Relaxed point defects in Cd5TeSe4 (P3m1)

Each is one defect in a periodic cell, named by the atoms that it adds and removes. Nearby atoms may have rearranged, and its site needn't be the most stable one. Unless it was free, the lattice is the bulk crystal's, which may come from another functional.

One interstitial B atom (BCd40Se32Te8, charge -1), loosely relaxed in r2SCAN+rVV10:
81
Lattice="8.7477 0 0 4.3739 7.5757 0 0 0 35.7115" pbc="T T T"
Cd 4.605 0.07 0.035
Se 4.486 2.614 0.803
Se 8.786 2.624 0.781
Se 6.703 6.408 0.865
Se 11.159 6.377 0.87
Cd 4.372 2.488 3.415
Cd 8.703 2.488 3.392
Cd 6.539 6.281 3.456
Cd 10.956 6.26 3.474
Se 0.018 0.005 4.341
Se 2.189 3.739 4.302
Se 6.564 3.776 4.331
Se 8.78 7.554 4.308
Cd 4.51 0.066 6.924
Cd 2.311 3.845 6.92
Cd 6.679 3.855 6.945
Cd 0.132 0.08 6.958
Se 4.471 2.568 7.808
Se 8.847 2.586 7.82
Se 6.67 6.364 7.808
Se 11.042 6.351 7.802
Cd 4.336 2.463 10.435
Cd 8.711 2.467 10.444
Cd 10.9 6.248 10.428
Cd 6.528 6.255 10.434
Se 2.172 3.745 11.296
Se 6.541 3.747 11.291
Se 4.358 7.532 11.29
Se 8.736 7.531 11.291
Cd 0.047 0.049 13.932
Cd 4.422 0.047 13.932
Cd 2.232 3.835 13.939
Cd 6.61 3.834 13.932
Se 4.401 2.555 14.776
Se 8.772 2.554 14.788
Se 6.586 6.343 14.776
Se 10.961 6.344 14.777
Cd 8.612 2.447 17.441
Cd 4.249 2.451 17.425
Cd 6.431 6.235 17.424
Cd 10.806 6.241 17.426
Se 10.827 3.731 18.247
Se 6.448 3.733 18.273
Se 8.636 7.519 18.256
Se 13.013 7.511 18.266
Cd 4.317 0.024 20.921
Cd 8.699 0 20.935
Cd 6.5 3.823 20.944
Cd 10.894 3.814 20.911
Se 8.683 2.527 21.691
Se 10.856 6.317 21.745
Se 4.299 2.529 21.755
Se 6.499 6.324 21.776
Cd 8.613 2.473 24.338
Cd 4.119 2.461 24.417
Cd 10.759 6.253 24.409
Cd 6.421 6.253 24.458
Te 6.402 3.694 25.449
Te 12.967 7.545 25.48
Te 10.738 3.762 25.557
Te 8.611 7.545 25.581
Cd 6.756 3.684 28.253
Cd 12.976 7.406 28.335
Cd 2.238 3.407 28.412
Cd 8.589 7.358 28.438
Se 10.809 5.996 29.043
Se 6.387 6.089 29.168
Se 8.67 2.252 29.38
B 3.406 2.005 29.62
Se 5.347 1.978 29.737
Cd 2.207 0.639 31.039
Cd 10.945 6.163 31.663
Cd 8.049 2.339 32.057
Cd 4.377 2.392 32.532
Te 6.298 4.336 32.771
Te 4.489 7.346 32.799
Te 10.659 3.662 32.908
Te 8.767 7.253 33.025
Cd 6.655 3.941 35.488
Cd 0.206 0.12 35.599
Cd 2.292 3.897 35.645

One interstitial B atom (BCd40Se32Te8, charge +2, atomic moments summing to 0.6 μB), loosely relaxed in r2SCAN+rVV10:
81
Lattice="8.7477 0 0 4.3739 7.5757 0 0 0 35.7115" pbc="T T T"
Cd 10.88 3.829 0.081
Cd 8.7 0.116 0.262
Cd 6.583 3.776 0.281
Se 6.508 6.338 0.866
Se 8.768 2.59 1.046
Se 4.308 2.659 0.999
Se 10.956 6.291 0.986
Cd 4.383 0.079 1.072
Cd 6.404 6.252 3.587
Cd 8.65 2.493 3.72
Cd 4.255 2.59 3.711
Cd 10.904 6.225 3.695
Se 8.665 7.564 4.237
Se 6.488 3.786 4.428
Se 13.051 7.559 4.429
Se 10.824 3.763 4.504
Cd 4.39 0.076 6.987
Cd 8.782 0.08 7.105
Cd 6.594 3.875 7.105
Cd 10.963 3.87 7.174
Se 4.398 2.564 7.815
Se 6.589 6.39 7.825
Se 10.926 6.405 7.815
Se 8.752 2.585 7.862
Cd 4.303 2.494 10.483
Cd 8.669 2.504 10.52
Cd 6.493 6.302 10.491
Cd 10.848 6.31 10.48
Se 6.496 3.791 11.268
Se 10.884 3.794 11.252
Se 8.687 7.573 11.288
Se 13.063 7.564 11.275
Cd 4.431 0.086 13.927
Cd 8.795 0.096 13.917
Cd 6.608 3.889 13.909
Cd 10.981 3.886 13.893
Se 4.402 2.603 14.7
Se 8.777 2.61 14.718
Se 6.591 6.394 14.726
Se 10.971 6.385 14.734
Cd 4.296 2.489 17.314
Cd 8.674 2.505 17.34
Cd 6.482 6.289 17.344
Cd 10.865 6.273 17.356
Se 8.693 0 18.179
Se 6.494 3.777 18.166
Se 10.893 3.763 18.189
Se 8.698 7.566 18.175
Cd 0.087 0.124 20.78
Cd 4.48 0.112 20.768
Cd 2.317 3.842 20.789
Cd 6.61 3.907 20.758
Se 8.789 2.647 21.603
Se 6.629 6.41 21.629
Se 11.011 6.37 21.603
Se 4.461 2.576 21.75
Cd 8.648 2.687 24.173
Cd 6.419 6.19 24.185
Cd 10.878 6.319 24.166
Cd 4.197 2.34 24.326
Te 8.697 0.119 25.227
Te 10.884 3.818 25.401
Te 6.401 3.748 25.476
Te 8.674 7.394 25.484
Cd 8.777 0.29 27.933
Cd 6.931 4.557 28.02
Cd 2.115 3.507 28.146
Cd 9.458 7.124 28.091
Se 11.555 5.945 29.041
Se 8.485 2.704 29.087
Se 4.038 1.997 29.243
Se 6.241 6.665 29.43
B 3.543 0.107 29.819
Cd 11.16 6.19 31.614
Cd 8.867 2.604 31.653
Cd 4.384 2.48 31.905
Te 8.606 7.268 31.92
Cd 6.086 6.045 32.544
Te 2.233 3.795 32.961
Te 8.487 0.231 33.118
Te 6.623 3.466 33.141

One interstitial O atom (Cd40OSe32Te8, charge -2), loosely relaxed in r2SCAN+rVV10:
81
Lattice="8.7477 0 0 4.3739 7.5757 0 0 0 35.7115" pbc="T T T"
Cd 4.42 0.049 0.014
Cd 0.058 0.053 0.002
Cd 2.234 3.839 0.041
Se 4.411 2.559 0.867
Se 8.771 2.557 0.882
Se 6.59 6.338 0.871
Se 10.966 6.354 0.871
Cd 4.314 2.486 3.519
Cd 8.694 2.477 3.543
Cd 6.501 6.264 3.526
Cd 10.885 6.261 3.52
Se 8.716 7.547 4.331
Se 6.519 3.757 4.351
Se 10.904 3.761 4.376
Se 13.084 7.539 4.363
Cd 0.062 0.046 7.043
Cd 4.474 0.062 6.996
Cd 6.619 3.849 7.028
Cd 2.288 3.865 7.061
Se 8.805 2.576 7.767
Se 6.636 6.369 7.79
Se 4.441 2.551 7.86
Se 10.983 6.367 7.885
Cd 8.701 2.506 10.453
Cd 6.631 6.349 10.482
Cd 4.376 2.398 10.569
Cd 10.838 6.332 10.616
Se 2.18 3.748 11.171
Se 6.556 3.817 11.221
Se 4.395 7.571 11.189
Se 8.723 7.558 11.547
Cd 2.202 3.737 13.848
Cd 0.193 0.076 13.875
Cd 6.662 3.993 13.903
Se 11.121 6.271 14.446
Cd 4.485 0.065 14.603
Se 4.463 2.709 14.664
Se 8.745 2.573 14.75
Se 6.552 6.372 14.935
Cd 11.11 6.023 17.121
Cd 4.472 2.631 17.403
Se 4.692 0.028 17.45
Cd 8.606 2.461 17.454
Cd 6.578 6.666 17.856
Se 2.171 3.655 18.188
Se 6.581 3.989 18.317
Se 12.858 7.57 18.267
O 2.541 0.332 19.635
Cd 8.76 7.573 20.536
Cd 0.753 0.185 20.813
Cd 10.976 3.938 20.857
Cd 6.536 3.856 20.967
Se 10.976 6.53 21.485
Se 4.344 2.525 21.681
Se 8.796 2.583 21.722
Se 6.666 6.109 22.238
Cd 10.497 6.346 24.017
Cd 4.15 2.259 24.244
Cd 8.784 2.43 24.288
Cd 5.969 5.775 24.671
Te 10.886 3.875 25.382
Te 8.333 7.342 25.47
Te 12.749 7.516 25.506
Te 6.45 3.257 25.646
Cd 4.481 0.097 28.145
Cd 8.769 0.063 28.238
Cd 10.964 3.871 28.162
Cd 6.596 3.827 28.344
Se 6.586 6.365 29.112
Se 4.336 2.564 29.164
Se 8.807 2.561 29.172
Se 10.936 6.346 29.169
Cd 6.438 6.22 31.706
Cd 4.24 2.427 31.759
Cd 8.677 2.436 31.771
Cd 10.801 6.233 31.762
Te 6.476 3.712 32.891
Te 8.63 7.498 32.931
Te 13.033 7.495 32.918
Te 10.853 3.736 32.96
Cd 6.616 3.838 35.691

One interstitial O atom (Cd40OSe32Te8, charge -1, atomic moments summing to 0.7 μB), loosely relaxed in r2SCAN+rVV10:
81
Lattice="8.7477 0 0 4.3739 7.5757 0 0 0 35.7115" pbc="T T T"
Cd 4.429 0.061 0.015
Cd 2.247 3.838 0.013
Cd 6.621 3.845 0.01
Se 4.414 2.567 0.879
Se 8.785 2.552 0.862
Se 6.589 6.358 0.862
Se 10.975 6.352 0.859
Cd 4.31 2.472 3.507
Cd 8.683 2.467 3.494
Cd 6.494 6.263 3.492
Cd 10.872 6.26 3.49
Se 6.52 3.754 4.336
Se 10.888 3.753 4.338
Se 8.704 7.537 4.339
Se 13.077 7.538 4.341
Cd 0.075 0.056 6.983
Cd 4.448 0.058 6.982
Cd 2.261 3.844 6.981
Cd 6.631 3.842 6.976
Se 4.427 2.565 7.819
Se 8.798 2.566 7.805
Se 6.616 6.35 7.805
Se 10.989 6.353 7.808
Cd 4.332 2.484 10.479
Cd 8.691 2.49 10.458
Cd 6.52 6.258 10.457
Cd 10.888 6.27 10.462
Se 6.538 3.764 11.314
Se 10.901 3.76 11.274
Se 8.719 7.543 11.278
Se 13.101 7.55 11.258
Cd 4.438 0.041 13.948
Cd 0.091 0.061 13.914
Cd 2.238 3.843 13.942
Cd 6.659 3.858 13.993
Se 4.424 2.567 14.684
Se 11.006 6.361 14.721
Se 8.813 2.545 14.791
Se 6.607 6.37 14.796
Cd 4.308 2.471 17.348
Cd 11.006 6.324 17.394
Cd 8.739 2.379 17.484
Cd 6.458 6.339 17.493
Se 6.53 3.746 18.033
Se 8.772 7.543 18.138
Se 10.927 3.791 18.159
Se 13.097 7.539 18.479
Cd 6.513 3.749 20.667
Cd 4.56 0.023 20.797
Cd 2.275 3.94 20.816
Cd 0.251 0.148 21.419
Se 8.767 2.775 21.536
Se 6.795 6.207 21.466
Se 4.371 2.527 21.67
Se 11.05 6.383 21.789
O 0.736 0.38 23.619
Cd 6.501 6.334 24.124
Cd 8.714 2.368 24.2
Cd 4.372 2.523 24.311
Cd 10.714 6.164 24.399
Te 6.592 3.82 25.347
Te 4.228 0.014 25.473
Te 2.111 3.627 25.486
Te 12.861 7.38 25.709
Cd 6.616 3.86 28.141
Cd 4.452 0.046 28.257
Cd 2.247 3.868 28.26
Cd 0.086 0.088 28.408
Se 4.429 2.573 29.107
Se 8.77 2.629 29.171
Se 6.638 6.327 29.169
Se 10.954 6.344 29.208
Cd 4.33 2.482 31.709
Cd 8.661 2.473 31.768
Cd 10.783 6.201 31.801
Cd 6.492 6.255 31.768
Te 2.147 3.692 32.938
Te 6.503 3.754 32.936
Te 13.029 7.513 32.882
Te 8.669 7.573 32.939
Cd 0.056 0.056 35.666
